Relaxed structures from a DFT study of gaseous VO(OMe)3; name: trimethoxooxovanadium

They can include metastable forms and fragments. An ion may have rearranged or come apart. Learned potentials proposed many of the starting structures.

The neutral form of VO(OMe)3 (3 C, 9 H, 4 O and 1 V atoms, singlet), relaxed in ωB97X-D3(BJ):
17
pbc="F F F"
V -0.184 -0.054 0.001
O 1.298 0.423 -0.062
C 0.736 -2.201 1.716
O -0.26 -1.482 1.019
H 1.731 -1.749 1.567
H 0.501 -2.204 2.794
H 0.756 -3.243 1.357
C -0.814 2.522 1.169
O -1.154 1.241 0.681
H -1.39 3.286 0.621
H -1.07 2.587 2.24
H 0.263 2.723 1.043
C -0.052 -0.365 -2.876
O -0.712 -0.431 -1.63
H 0.98 0.006 -2.761
H -0.605 0.311 -3.549
H -0.025 -1.37 -3.331

The cation of VO(OMe)3 (3 C, 9 H, 4 O and 1 V atoms, charge +1, doublet), relaxed in ωB97X-D3(BJ):
17
pbc="F F F"
V 0.126 0.109 0.002
O -0.815 0.417 -1.181
C 2.412 -0.366 -1.783
O 1.698 -0.263 -0.547
H 3.174 0.426 -1.804
H 2.902 -1.35 -1.806
H 1.719 -0.261 -2.631
C -1.716 -2.261 0.51
O -0.609 -1.536 0.849
H -2.274 -1.872 -0.354
H -2.339 -2.353 1.434
H -1.381 -3.32 0.378
C -0.618 2.591 1.391
O 0.054 1.345 1.176
H -1.095 2.547 2.38
H -1.372 2.755 0.607
H 0.135 3.392 1.38

The anion of VO(OMe)3 (3 C, 9 H, 4 O and 1 V atoms, charge -1, doublet), relaxed in ωB97X-D3(BJ):
17
pbc="F F F"
V 1.208 0.33 -0.111
O 2.458 0.648 -1.066
C 0.124 -1.773 1.5
O 1.257 -1.241 0.885
H 0.297 -2.831 1.792
H -0.146 -1.216 2.421
H -0.764 -1.749 0.834
C -0.557 2.47 0.818
O 0.621 1.743 0.955
H -1.262 1.995 0.108
H -1.077 2.57 1.797
H -0.359 3.501 0.452
C -0.357 -0.913 -2.097
O -0.339 0.115 -1.159
H -0.02 -1.886 -1.675
H 0.301 -0.696 -2.966
H -1.386 -1.066 -2.489
